Relaxed structures from a DFT study of the intrinsic stacking fault on (111) in a random zinc-blende Ga0.5Al0.5As alloy

They can include metastable forms and reference structures, such as a clean host or a free molecule. Learned potentials proposed many of the starting structures, and made any amorphous part.

The alloy (36 Al, 72 As and 36 Ga atoms), relaxed in r2SCAN:
144
Lattice="12.0372 -6.9497 0 0 13.8994 0 0 -2.3166 19.687" pbc="T T T"
Al 10.035 -5.79 0.408
Al 4.01 -2.318 0.404
Al 8.027 -2.317 0.405
Ga 2.006 1.16 0.405
Ga 6.014 1.163 0.406
Ga 10.032 1.16 0.404
Ga 0.001 4.631 0.406
Ga 4.006 4.627 0.407
Al 8.028 4.634 0.407
Al 2.006 8.105 0.406
Al 6.018 8.104 0.403
Ga 0.004 11.581 0.406
As 10.031 -5.789 2.864
As 4.011 -2.315 2.862
As 8.023 -2.311 2.862
As 2.007 1.157 2.86
As 6.018 1.16 2.866
As 10.03 1.16 2.861
As -0.001 4.635 2.862
As 4.013 4.635 2.864
As 8.025 4.638 2.863
As 2.006 8.108 2.863
As 6.019 8.111 2.86
As 0.001 11.583 2.864
Al 8.024 -4.627 3.681
Ga 2.006 -1.158 3.681
Al 6.014 -1.158 3.683
Al 10.032 -1.156 3.679
Ga 0.006 2.317 3.679
Ga 4.007 2.317 3.678
Al 8.026 2.323 3.679
Ga 2.004 5.789 3.68
Al 6.018 5.796 3.681
Al 10.034 5.794 3.682
Ga 0.001 9.265 3.68
Ga 4.01 9.267 3.684
As 8.027 -4.633 6.137
As 12.036 -4.635 6.137
As 2.005 -1.162 6.138
As 6.021 -1.156 6.139
As 10.03 -1.161 6.135
As 4.014 2.316 6.137
As 8.022 2.313 6.138
As 2.008 5.79 6.138
As 6.021 5.788 6.137
As 10.032 5.79 6.139
As 0.002 9.264 6.138
As 4.012 9.263 6.141
Ga 6.019 -3.475 6.958
Al 10.031 -3.474 6.956
Ga 0.002 0 6.955
Ga 4.008 0 6.952
Al 8.03 -0.001 6.961
Ga 12.035 -0.004 6.955
Ga 2.005 3.472 6.952
Al 6.02 3.476 6.959
Ga 10.033 3.471 6.957
Al 4.018 6.946 6.956
Al 8.025 6.952 6.959
Al 2.007 10.423 6.957
As 6.017 -3.472 9.415
As 10.033 -3.474 9.411
As 0.001 -0.001 9.413
As 4.011 0.001 9.413
As 8.023 0.002 9.415
As 2.006 3.477 9.411
As 6.018 3.474 9.414
As 10.029 3.473 9.415
As 8.026 6.947 9.414
As 0.003 6.952 9.413
As 4.012 6.953 9.413
As 2.006 10.424 9.413
Ga 10.03 -5.788 10.237
Al 4.008 -2.314 10.237
Ga 8.028 -2.316 10.238
Al 2.006 1.16 10.236
Al 6.016 1.157 10.241
Ga 10.032 1.154 10.238
Ga -0.001 4.637 10.235
Ga 4.011 4.638 10.238
Al 8.023 4.631 10.242
Al 12.035 4.628 10.236
Al 2.008 8.109 10.242
Ga 6.021 8.109 10.239
As 10.033 -5.789 12.704
As 4.007 -2.316 12.704
As 8.021 -2.317 12.704
As 2.008 1.16 12.702
As 6.015 1.157 12.706
As 10.031 1.154 12.706
As 0.002 4.636 12.702
As 4.017 4.635 12.705
As 8.028 4.629 12.705
As 2.006 8.11 12.708
As 6.02 8.11 12.706
As 0.001 11.579 12.703
Al 6.013 -3.471 13.528
Al 10.032 -3.467 13.523
Al 0.003 -0.002 13.527
Ga 4.013 -0.003 13.539
Ga 8.021 -0.002 13.533
Al 2.008 3.48 13.526
Al 6.023 3.472 13.532
Ga 10.036 3.468 13.534
Ga 0.003 6.95 13.535
Al 8.026 6.948 13.526
Ga 4.012 6.954 13.534
Ga 2.006 10.423 13.54
As 12.034 -6.95 15.994
As 6.02 -3.473 15.996
As 10.029 -3.47 15.992
As 4.009 -0.003 16.003
As 8.024 -0.002 16
As 2.004 3.477 15.993
As 6.017 3.471 15.997
As 10.031 3.473 16.001
As 0.003 6.948 16
As 4.016 6.947 16.001
As 8.023 6.952 15.994
As 2.009 10.424 16.003
Al 10.03 -5.786 16.814
Ga 4.018 -2.319 16.824
Ga 8.023 -2.314 16.824
Ga 12.034 -2.317 16.822
Al 2 1.161 16.811
Ga 6.016 1.15 16.82
Al 10.033 1.156 16.814
Al 4.01 4.627 16.817
Al 8.021 4.633 16.814
Ga 2.01 8.107 16.816
Ga 6.017 8.113 16.819
Al 0.001 11.583 16.814
As 10.031 -5.793 19.271
As 4.012 -2.317 19.279
As 8.023 -2.315 19.278
As 2.004 1.157 19.268
As 6.019 1.159 19.277
As 10.032 1.159 19.271
As 0 4.632 19.278
As 4.011 4.631 19.273
As 8.028 4.633 19.272
As 2.007 8.104 19.274
As 6.018 8.108 19.277
As 0 11.581 19.272

The alloy (36 Al, 72 As and 36 Ga atoms), relaxed in r2SCAN:
144
Lattice="12.0372 -6.9497 0 0 13.8994 0 2.0062 1.1583 19.6872" pbc="T T T"
Al 8.027 -2.317 0.405
Ga 12.039 -2.319 0.406
Ga 2.006 1.16 0.405
Ga 6.014 1.163 0.406
Ga 10.032 1.161 0.404
Ga 4.006 4.627 0.407
Al 8.028 4.635 0.407
Ga 12.042 4.631 0.406
Al 2.006 8.105 0.405
Al 6.018 8.105 0.402
Al 10.036 8.109 0.408
Al 4.01 11.582 0.404
As 8.021 -2.314 2.862
As 12.035 -2.318 2.862
As 2.005 1.154 2.86
As 6.016 1.158 2.866
As 10.028 1.158 2.861
As 4.011 4.632 2.864
As 8.024 4.635 2.863
As 12.037 4.631 2.864
As 2.004 8.105 2.863
As 6.018 8.108 2.859
As 10.029 8.107 2.864
As 4.01 11.582 2.862
Ga 12.042 -4.634 3.679
Al 6.012 -1.16 3.683
Al 10.031 -1.158 3.679
Ga 4.005 2.315 3.678
Al 8.024 2.321 3.68
Ga 12.037 2.313 3.681
Ga 2.003 5.786 3.68
Al 6.017 5.794 3.681
Al 10.033 5.791 3.682
Ga 4.009 9.266 3.684
Al 8.022 9.27 3.681
Ga 2.005 12.739 3.681
As 12.037 -4.631 6.137
As 6.022 -1.154 6.139
As 10.032 -1.158 6.135
As 4.016 2.319 6.137
As 8.024 2.316 6.138
As 12.041 2.317 6.138
As 2.01 5.793 6.137
As 6.022 5.791 6.137
As 10.033 5.793 6.139
As 4.013 9.266 6.141
As 8.029 9.268 6.137
As 2.006 12.74 6.138
Al 10.032 -3.471 6.956
Ga 4.01 0.002 6.953
Al 8.031 0.002 6.962
Ga 12.036 -0.003 6.954
Ga 2.006 3.474 6.953
Al 6.021 3.478 6.959
Ga 10.034 3.473 6.957
Al 4.019 6.948 6.955
Al 8.026 6.954 6.959
Ga 12.04 6.952 6.954
Al 2.009 10.425 6.958
Ga 6.02 10.427 6.957
As 10.032 -3.476 9.412
As 4.01 0 9.413
As 8.02 0 9.416
As 12.04 0.001 9.412
As 2.005 3.474 9.412
As 6.018 3.473 9.414
As 10.029 3.474 9.415
As 8.026 6.946 9.414
As 12.037 6.948 9.413
As 4.012 6.952 9.411
As 2.006 10.424 9.414
As 6.016 10.426 9.415
Ga 8.026 -2.32 10.239
Ga 12.036 -2.315 10.234
Al 2.004 1.157 10.236
Al 6.013 1.159 10.24
Ga 10.03 1.155 10.235
Ga 4.012 4.635 10.237
Al 8.021 4.63 10.242
Al 12.035 4.631 10.236
Al 2.008 8.11 10.242
Ga 6.023 8.109 10.238
Ga 10.031 8.108 10.239
Al 4.01 11.584 10.238
As 8.025 -2.316 12.706
As 12.04 -2.312 12.703
As 2.007 1.155 12.703
As 6.012 1.157 12.705
As 10.028 1.158 12.704
As 4.014 4.636 12.704
As 8.024 4.63 12.706
As 12.036 4.63 12.705
As 2.007 8.112 12.704
As 6.024 8.11 12.705
As 10.035 8.105 12.705
As 4.012 11.584 12.706
Al 10.033 -3.475 13.524
Ga 4.011 -0.003 13.542
Al 8.019 0.003 13.527
Al 12.038 0.008 13.527
Al 2.008 3.472 13.525
Ga 6.019 3.471 13.535
Ga 10.029 3.472 13.537
Al 8.029 6.945 13.529
Ga 12.041 6.944 13.533
Al 4.014 6.957 13.525
Ga 2.008 10.428 13.54
Ga 6.018 10.428 13.534
As 10.03 -3.473 15.993
As 4.015 0 16.004
As 8.027 0.002 15.996
As 12.034 0.005 15.995
As 2.004 3.475 15.992
As 6.016 3.473 16
As 10.031 3.472 16.003
As 8.024 6.946 15.995
As 12.038 6.95 16.001
As 4.011 6.952 15.992
As 2.009 10.424 16.003
As 6.022 10.423 16.001
Ga 8.024 -2.311 16.819
Al 12.036 -2.312 16.814
Al 2.008 1.16 16.814
Ga 6.025 1.157 16.822
Ga 10.029 1.16 16.826
Al 4.007 4.636 16.81
Ga 8.022 4.626 16.82
Al 12.039 4.633 16.815
Ga 2.003 8.108 16.821
Al 6.017 8.101 16.816
Al 10.028 8.108 16.814
Ga 4.017 11.583 16.818
As 8.025 -2.316 19.277
As 12.038 -2.317 19.271
As 2.007 1.158 19.272
As 6.019 1.159 19.278
As 10.029 1.161 19.28
As 4.011 4.633 19.268
As 8.026 4.635 19.277
As 12.038 4.635 19.272
As 2.007 8.107 19.278
As 6.018 8.107 19.273
As 10.035 8.109 19.273
As 4.015 11.58 19.275

The alloy (36 Al, 72 As and 36 Ga atoms), relaxed in r2SCAN:
144
Lattice="12.0372 -6.9497 0 0 13.8994 0 -2.0062 1.1583 19.687" pbc="T T T"
Al 10.035 -5.79 0.408
Al 8.027 -2.316 0.405
Ga 2.005 1.16 0.406
Ga 6.014 1.163 0.406
Ga 10.032 1.161 0.404
Ga 0.001 4.631 0.405
Ga 4.006 4.627 0.408
Al 8.027 4.635 0.407
Al 2.006 8.105 0.405
Al 6.017 8.104 0.403
Ga 0.004 11.581 0.406
Al 4.009 11.582 0.404
As 10.033 -5.792 2.864
As 4.013 -2.318 2.861
As 8.025 -2.314 2.862
As 2.008 1.154 2.86
As 6.02 1.158 2.866
As 10.032 1.158 2.861
As 0.001 4.632 2.861
As 4.014 4.632 2.864
As 8.027 4.635 2.863
As 2.008 8.105 2.863
As 6.021 8.108 2.86
As 0.003 11.58 2.864
Al 8.025 -4.63 3.681
Al 6.015 -1.16 3.682
Al 10.034 -1.158 3.678
Ga 0.007 2.315 3.68
Ga 4.008 2.315 3.679
Al 8.027 2.321 3.68
Ga 2.005 5.787 3.68
Al 6.019 5.793 3.681
Al 10.036 5.791 3.682
Ga 0.002 9.263 3.68
Ga 4.011 9.266 3.684
Ga 2.007 12.739 3.681
As 8.026 -4.631 6.136
As 6.019 -1.153 6.139
As 10.029 -1.158 6.135
As -0.003 2.318 6.137
As 4.013 2.319 6.137
As 8.021 2.316 6.138
As 2.007 5.793 6.137
As 6.019 5.791 6.137
As 10.03 5.793 6.139
As 0 9.266 6.138
As 4.01 9.266 6.141
As 2.003 12.74 6.138
Ga 6.018 -3.472 6.957
Al 10.03 -3.471 6.956
Ga 0 0.003 6.955
Ga 4.007 0.002 6.954
Al 8.029 0.002 6.961
Ga 2.003 3.474 6.952
Al 6.018 3.478 6.959
Ga 10.032 3.473 6.957
Ga -0.003 6.947 6.954
Al 4.017 6.948 6.956
Al 8.023 6.954 6.959
Al 2.006 10.426 6.957
As 6.017 -3.474 9.415
As 10.035 -3.477 9.412
As 0.001 -0.002 9.413
As 4.01 0.001 9.414
As 8.022 0.001 9.415
As 2.007 3.476 9.411
As 6.019 3.473 9.414
As 10.029 3.474 9.416
As 8.028 6.946 9.414
As 0.004 6.95 9.412
As 4.013 6.951 9.412
As 2.007 10.424 9.414
Ga 10.031 -5.792 10.239
Al 4.009 -2.316 10.239
Ga 8.03 -2.319 10.236
Al 2.002 1.161 10.236
Al 6.016 1.16 10.241
Ga 10.032 1.154 10.235
Ga 0.001 4.634 10.236
Ga 4.011 4.634 10.238
Al 8.022 4.632 10.241
Al 2.009 8.109 10.242
Ga 6.025 8.107 10.238
Al -0.001 11.58 10.236
As 4.011 -2.314 12.705
As 8.026 -2.313 12.704
As 2.002 1.157 12.703
As 6.012 1.159 12.705
As 10.032 1.158 12.704
As 0.004 4.636 12.703
As 4.012 4.633 12.705
As 8.025 4.628 12.707
As 2.01 8.112 12.705
As 6.024 8.107 12.705
As 10.034 8.104 12.705
As -0.001 11.582 12.705
Al 6.019 -3.474 13.527
Al 10.034 -3.475 13.523
Al 4.007 0.003 13.533
Al 8.023 0.008 13.525
Ga 2.009 3.471 13.531
Ga 6.015 3.475 13.537
Ga 10.034 3.473 13.537
Al 4.016 6.949 13.529
Ga 8.029 6.944 13.531
Al 0.003 6.956 13.527
Ga 2.003 10.43 13.541
Ga 0 13.896 13.537
As 6.017 -3.473 15.994
As 10.029 -3.475 15.991
As 0.003 0 16.001
As 4.013 0.002 16
As 8.022 0.005 15.993
As 2.004 3.473 15.998
As 6.017 3.474 16.003
As 10.034 3.473 16.001
As 4.012 6.945 15.995
As 8.025 6.95 15.999
As -0.003 6.951 15.994
As 2.009 10.423 16.005
Al 10.033 -5.791 16.812
Ga 4.011 -2.311 16.821
Al 8.024 -2.312 16.814
Ga 2.01 1.158 16.823
Ga 6.016 1.161 16.825
Ga 10.027 1.158 16.822
Al -0.005 4.635 16.81
Ga 4.008 4.626 16.821
Al 8.027 4.633 16.813
Al 2.004 8.1 16.816
Al 6.015 8.108 16.814
Ga 0.003 11.583 16.817
As 10.031 -5.792 19.271
As 4.012 -2.316 19.278
As 8.025 -2.317 19.271
As 2.005 1.159 19.278
As 6.016 1.161 19.279
As 10.031 1.158 19.278
As -0.002 4.632 19.268
As 4.012 4.635 19.277
As 8.025 4.635 19.271
As 2.005 8.106 19.273
As 6.021 8.108 19.272
As 0.001 11.58 19.275

The alloy (36 Al, 72 As and 36 Ga atoms), relaxed in r2SCAN:
144
Lattice="12.0372 -6.9497 0 0 13.8994 0 2.0062 1.1583 19.687" pbc="T T T"
Al 8.028 -2.315 0.406
Ga 12.04 -2.319 0.413
Ga 2.008 1.16 0.413
Ga 6.015 1.165 0.411
Ga 10.031 1.16 0.409
Ga 4.007 4.627 0.414
Al 8.029 4.635 0.406
Ga 12.041 4.631 0.412
Al 2.004 8.103 0.404
Al 6.017 8.104 0.402
Al 10.039 8.108 0.406
Al 4.008 11.583 0.402
As 8.024 -2.313 2.864
As 12.037 -2.317 2.868
As 2.007 1.155 2.866
As 6.019 1.159 2.87
As 10.03 1.158 2.866
As 4.013 4.634 2.87
As 8.026 4.637 2.862
As 12.039 4.632 2.868
As 2.006 8.105 2.863
As 6.02 8.11 2.86
As 10.032 8.109 2.864
As 4.012 11.583 2.861
Ga 12.043 -4.635 3.683
Al 6.013 -1.16 3.684
Al 10.032 -1.157 3.683
Ga 4.007 2.316 3.683
Al 8.026 2.324 3.682
Ga 12.039 2.313 3.682
Ga 2.004 5.788 3.684
Al 6.02 5.795 3.683
Al 10.034 5.793 3.684
Ga 4.01 9.266 3.684
Al 8.024 9.27 3.682
Ga 2.007 12.739 3.684
As 12.034 -4.633 6.141
As 6.02 -1.155 6.141
As 10.028 -1.16 6.14
As 4.013 2.317 6.141
As 8.021 2.315 6.14
As 12.037 2.314 6.14
As 2.006 5.791 6.141
As 6.019 5.79 6.139
As 10.03 5.792 6.14
As 4.01 9.264 6.141
As 8.025 9.267 6.138
As 2.004 12.739 6.14
Al 10.029 -3.473 6.959
Ga 4.008 0 6.956
Al 8.028 0.001 6.964
Ga 12.034 -0.003 6.959
Ga 2.003 3.472 6.956
Al 6.019 3.478 6.961
Ga 10.032 3.472 6.958
Al 4.016 6.947 6.958
Al 8.023 6.953 6.961
Ga 12.038 6.951 6.957
Al 2.006 10.424 6.957
Ga 6.017 10.425 6.959
As 10.035 -3.475 9.415
As 4.015 0.001 9.417
As 8.024 0.002 9.419
As 12.041 0.002 9.418
As 2.007 3.476 9.414
As 6.02 3.477 9.417
As 10.031 3.475 9.415
As 8.027 6.949 9.417
As 4.013 6.953 9.415
As 12.039 6.951 9.416
As 2.007 10.425 9.413
As 6.018 10.427 9.417
Ga 8.029 -2.318 10.234
Ga 12.037 -2.315 10.233
Al 2.008 1.159 10.231
Al 6.018 1.163 10.237
Ga 10.033 1.157 10.234
Ga 4.012 4.636 10.235
Al 8.026 4.633 10.237
Al 12.037 4.632 10.23
Al 2.009 8.112 10.238
Ga 6.022 8.11 10.235
Ga 10.031 8.109 10.236
Al 4.01 11.584 10.233
As 8.022 -2.316 12.693
As 12.037 -2.317 12.692
As 2.007 1.156 12.688
As 6.018 1.155 12.693
As 10.03 1.157 12.692
As 4.011 4.634 12.692
As 8.024 4.632 12.692
As 12.036 4.632 12.688
As 2.003 8.106 12.692
As 6.016 8.107 12.692
As 10.031 8.106 12.693
As 4.013 11.585 12.69
Al 12.039 -4.636 13.515
Al 6.017 -1.159 13.52
Al 10.028 -1.16 13.513
Ga 4.015 2.315 13.515
Ga 8.026 2.318 13.517
Ga 12.035 2.318 13.518
Al 2.004 5.792 13.517
Al 6.02 5.789 13.516
Ga 10.031 5.787 13.517
Ga 4.006 9.269 13.516
Al 8.022 9.267 13.512
Ga 2.006 12.737 13.517
As 12.041 -4.633 15.981
As 6.018 -1.158 15.985
As 10.03 -1.158 15.981
As 4.016 2.318 15.983
As 8.026 2.316 15.985
As 12.033 2.313 15.984
As 2.008 5.789 15.982
As 6.021 5.794 15.981
As 10.031 5.791 15.984
As 4.01 9.265 15.983
As 8.023 9.271 15.979
As 2.005 12.739 15.982
Ga 8.023 -2.311 16.815
Al 12.038 -2.314 16.81
Al 2.013 1.155 16.804
Ga 6.021 1.159 16.813
Ga 10.028 1.158 16.814
Al 4.018 4.635 16.805
Ga 8.024 4.63 16.812
Al 12.038 4.628 16.805
Ga 2.001 8.108 16.809
Al 6.021 8.109 16.808
Al 10.03 8.112 16.805
Ga 4.01 11.582 16.809
As 8.025 -2.316 19.28
As 12.04 -2.317 19.275
As 2.011 1.155 19.272
As 6.019 1.162 19.279
As 10.028 1.162 19.28
As 4.011 4.632 19.273
As 8.025 4.636 19.279
As 12.04 4.633 19.272
As 2.003 8.104 19.277
As 6.016 8.104 19.274
As 10.035 8.109 19.272
As 4.011 11.579 19.275

The alloy (36 Al, 72 As and 36 Ga atoms), relaxed in r2SCAN:
144
Lattice="12.0372 -6.9497 0 0 13.8994 0 -2.0062 1.1583 19.6868" pbc="T T T"
Al 10.038 -5.791 0.407
Al 8.027 -2.316 0.404
Ga 2.007 1.16 0.412
Ga 6.014 1.164 0.412
Ga 10.031 1.16 0.41
Ga 0.003 4.631 0.414
Ga 4.005 4.628 0.415
Al 8.029 4.635 0.406
Al 2.004 8.104 0.403
Al 6.016 8.105 0.402
Ga 0.004 11.58 0.412
Al 4.007 11.583 0.402
As 10.031 -5.791 2.865
As 4.011 -2.317 2.861
As 8.022 -2.313 2.863
As 2.007 1.155 2.866
As 6.018 1.159 2.87
As 10.029 1.158 2.866
As -0.001 4.633 2.868
As 4.012 4.634 2.871
As 8.025 4.638 2.862
As 2.005 8.105 2.862
As 6.019 8.11 2.859
As 0.001 11.581 2.868
Al 8.023 -4.629 3.682
Al 6.013 -1.16 3.684
Al 10.031 -1.157 3.683
Ga 0.005 2.315 3.684
Ga 4.007 2.316 3.683
Al 8.025 2.324 3.682
Ga 2.003 5.789 3.685
Al 6.019 5.796 3.683
Al 10.034 5.793 3.684
Ga 0.002 9.263 3.682
Ga 4.01 9.266 3.684
Ga 2.007 12.739 3.684
As 8.028 -4.632 6.138
As 6.023 -1.155 6.141
As 10.031 -1.16 6.139
As 0 2.316 6.141
As 4.016 2.317 6.141
As 8.024 2.315 6.14
As 2.009 5.791 6.142
As 6.022 5.79 6.139
As 10.033 5.792 6.14
As 0.003 9.264 6.139
As 4.013 9.264 6.141
As 2.007 12.739 6.14
Ga 6.019 -3.474 6.959
Al 10.031 -3.473 6.959
Ga 0.003 0.001 6.957
Ga 4.011 0 6.955
Al 8.031 0.001 6.964
Ga 2.006 3.472 6.956
Al 6.022 3.478 6.961
Ga 10.034 3.472 6.958
Ga -0.001 6.947 6.958
Al 4.019 6.947 6.958
Al 8.026 6.953 6.961
Al 2.009 10.424 6.957
As 6.015 -3.472 9.417
As 10.031 -3.475 9.415
As -0.001 0.002 9.416
As 4.012 0.001 9.416
As 8.021 0.002 9.419
As 2.004 3.476 9.415
As 6.017 3.476 9.416
As 10.028 3.475 9.415
As 8.024 6.949 9.417
As 0.001 6.951 9.417
As 4.01 6.953 9.415
As 2.004 10.425 9.413
Ga 10.029 -5.79 10.236
Ga 8.026 -2.318 10.235
Al 2.006 1.159 10.232
Al 6.015 1.162 10.237
Ga 10.03 1.157 10.233
Ga -0.003 4.635 10.233
Ga 4.01 4.636 10.234
Al 8.023 4.633 10.237
Al 2.007 8.112 10.238
Ga 6.02 8.11 10.235
Al -0.003 11.582 10.229
Al 4.007 11.584 10.233
As 10.033 -5.793 12.692
As 4.013 -2.314 12.69
As 8.023 -2.315 12.693
As 2.009 1.156 12.69
As 6.018 1.156 12.693
As 10.032 1.157 12.691
As 0.002 4.632 12.692
As 4.012 4.633 12.693
As 8.025 4.632 12.692
As 2.004 8.107 12.692
As 6.018 8.106 12.692
As 0.001 11.584 12.688
Al 6.016 -1.158 13.521
Al 10.032 -1.159 13.513
Al 0.005 2.313 13.515
Ga 4.014 2.316 13.517
Ga 8.026 2.315 13.516
Al 2.007 5.79 13.516
Al 6.018 5.788 13.517
Ga 10.035 5.787 13.515
Ga -0.003 9.272 13.517
Ga 4.009 9.27 13.514
Al 8.024 9.265 13.512
Ga 2.006 12.739 13.52
As 8.028 -4.633 15.979
As 2.004 -1.158 15.985
As 6.019 -1.158 15.985
As 10.034 -1.16 15.98
As 0.003 2.317 15.981
As 4.014 2.316 15.985
As 8.023 2.314 15.983
As 2.008 5.791 15.982
As 6.017 5.791 15.982
As 10.029 5.791 15.982
As -0.003 9.265 15.983
As 4.011 9.269 15.982
Al 10.038 -5.793 16.805
Ga 4.01 -2.312 16.809
Al 8.027 -2.314 16.81
Ga 2.01 1.16 16.813
Ga 6.017 1.159 16.814
Ga 10.026 1.157 16.81
Al 0.005 4.633 16.807
Ga 4.011 4.629 16.816
Al 8.025 4.629 16.805
Al 2.006 8.107 16.806
Al 6.02 8.11 16.805
Ga -0.004 11.582 16.806
As 10.035 -5.794 19.273
As 4.011 -2.316 19.276
As 8.028 -2.317 19.275
As 2.006 1.161 19.279
As 6.016 1.163 19.28
As 10.027 1.155 19.278
As -0.002 4.632 19.274
As 4.011 4.636 19.281
As 8.027 4.633 19.272
As 2.004 8.104 19.272
As 6.022 8.11 19.272
As -0.002 11.58 19.273

The alloy (36 Al, 72 As and 36 Ga atoms), relaxed in r2SCAN:
144
Lattice="12.0372 -6.9497 0 0 13.8994 0 0 -2.3166 19.6871" pbc="T T T"
Al 10.038 -5.792 0.406
Al 4.008 -2.317 0.402
Al 8.028 -2.317 0.405
Ga 2.006 1.16 0.412
Ga 6.014 1.165 0.41
Ga 10.031 1.16 0.411
Ga 0.003 4.629 0.413
Ga 4.007 4.626 0.415
Al 8.029 4.635 0.405
Al 2.005 8.103 0.404
Al 6.017 8.104 0.401
Ga 0.004 11.58 0.412
As 10.031 -5.792 2.864
As 4.011 -2.318 2.861
As 8.023 -2.314 2.863
As 2.007 1.155 2.865
As 6.018 1.158 2.87
As 10.03 1.157 2.867
As -0.001 4.632 2.867
As 4.013 4.633 2.87
As 8.026 4.637 2.862
As 2.006 8.105 2.863
As 6.019 8.109 2.859
As 0.001 11.581 2.868
Al 8.024 -4.63 3.682
Ga 2.007 -1.16 3.683
Al 6.013 -1.16 3.684
Al 10.031 -1.158 3.683
Ga 0.005 2.315 3.683
Ga 4.007 2.316 3.683
Al 8.025 2.323 3.682
Ga 2.004 5.788 3.684
Al 6.019 5.795 3.683
Al 10.034 5.793 3.683
Ga 0.002 9.263 3.683
Ga 4.01 9.266 3.684
As 8.027 -4.63 6.138
As 12.035 -4.631 6.141
As 2.005 -1.158 6.14
As 6.021 -1.153 6.141
As 10.03 -1.158 6.14
As 4.015 2.32 6.141
As 8.022 2.318 6.14
As 2.007 5.793 6.142
As 6.021 5.793 6.139
As 10.031 5.795 6.14
As 0.002 9.267 6.14
As 4.012 9.267 6.142
Ga 6.018 -3.472 6.959
Al 10.03 -3.472 6.96
Ga 0.002 0.003 6.957
Ga 4.009 0.002 6.956
Al 8.03 0.003 6.964
Ga 12.035 -0.001 6.959
Ga 2.005 3.474 6.956
Al 6.02 3.48 6.961
Ga 10.033 3.474 6.957
Al 4.017 6.949 6.958
Al 8.025 6.955 6.961
Al 2.008 10.426 6.957
As 6.017 -3.475 9.417
As 10.032 -3.478 9.416
As 0.001 -0.001 9.416
As 4.013 -0.002 9.417
As 8.023 -0.001 9.419
As 2.006 3.474 9.415
As 6.018 3.473 9.416
As 10.029 3.472 9.415
As 0.002 6.949 9.417
As 8.026 6.946 9.417
As 4.011 6.95 9.415
As 2.006 10.422 9.413
Ga 10.03 -5.793 10.237
Al 4.008 -2.318 10.233
Ga 8.028 -2.32 10.235
Ga 12.036 -2.317 10.232
Al 2.007 1.157 10.232
Al 6.017 1.16 10.237
Ga 10.031 1.155 10.235
Ga 4.011 4.634 10.235
Al 8.024 4.63 10.236
Al 12.035 4.63 10.228
Al 2.008 8.109 10.238
Ga 6.021 8.108 10.235
As 10.032 -5.791 12.693
As 4.013 -2.314 12.691
As 8.022 -2.315 12.693
As 2.007 1.158 12.689
As 6.018 1.156 12.693
As 10.032 1.156 12.693
As 0.001 4.633 12.691
As 4.011 4.636 12.692
As 8.024 4.634 12.691
As 2.005 8.107 12.692
As 6.017 8.109 12.692
As 0 11.584 12.687
Al 8.021 -4.632 13.512
Ga 2.007 -1.161 13.518
Al 6.017 -1.158 13.521
Al 10.031 -1.163 13.513
Al 0.003 2.316 13.515
Ga 4.015 2.316 13.516
Ga 8.025 2.318 13.517
Al 2.003 5.792 13.516
Al 6.018 5.792 13.516
Ga 10.033 5.789 13.515
Ga 0 9.27 13.516
Ga 4.009 9.269 13.516
As 8.023 -4.63 15.981
As 2.009 -1.158 15.983
As 6.02 -1.16 15.986
As 10.028 -1.164 15.981
As 0.002 2.317 15.981
As 4.016 2.32 15.983
As 8.026 2.315 15.984
As 12.034 2.314 15.982
As 2.004 5.788 15.982
As 6.016 5.796 15.981
As 10.034 5.792 15.982
As 4.009 9.268 15.984
Al 10.032 -5.787 16.806
Ga 4.015 -2.314 16.814
Ga 8.023 -2.316 16.82
Ga 12.033 -2.317 16.817
Al 10.032 1.15 16.806
Al 2.012 1.16 16.802
Ga 6.018 1.155 16.812
Al 4.013 4.636 16.81
Al 8.024 4.636 16.803
Ga 2.003 8.107 16.807
Ga 6.016 8.115 16.811
Al 0.006 11.579 16.803
As 10.033 -5.792 19.272
As 4.012 -2.314 19.28
As 8.022 -2.313 19.283
As 12.034 -2.321 19.282
As 2.006 1.157 19.271
As 6.018 1.161 19.279
As 10.034 1.157 19.273
As 4.011 4.628 19.275
As 8.029 4.634 19.271
As 2.005 8.104 19.274
As 6.017 8.109 19.277
As 0.004 11.58 19.272
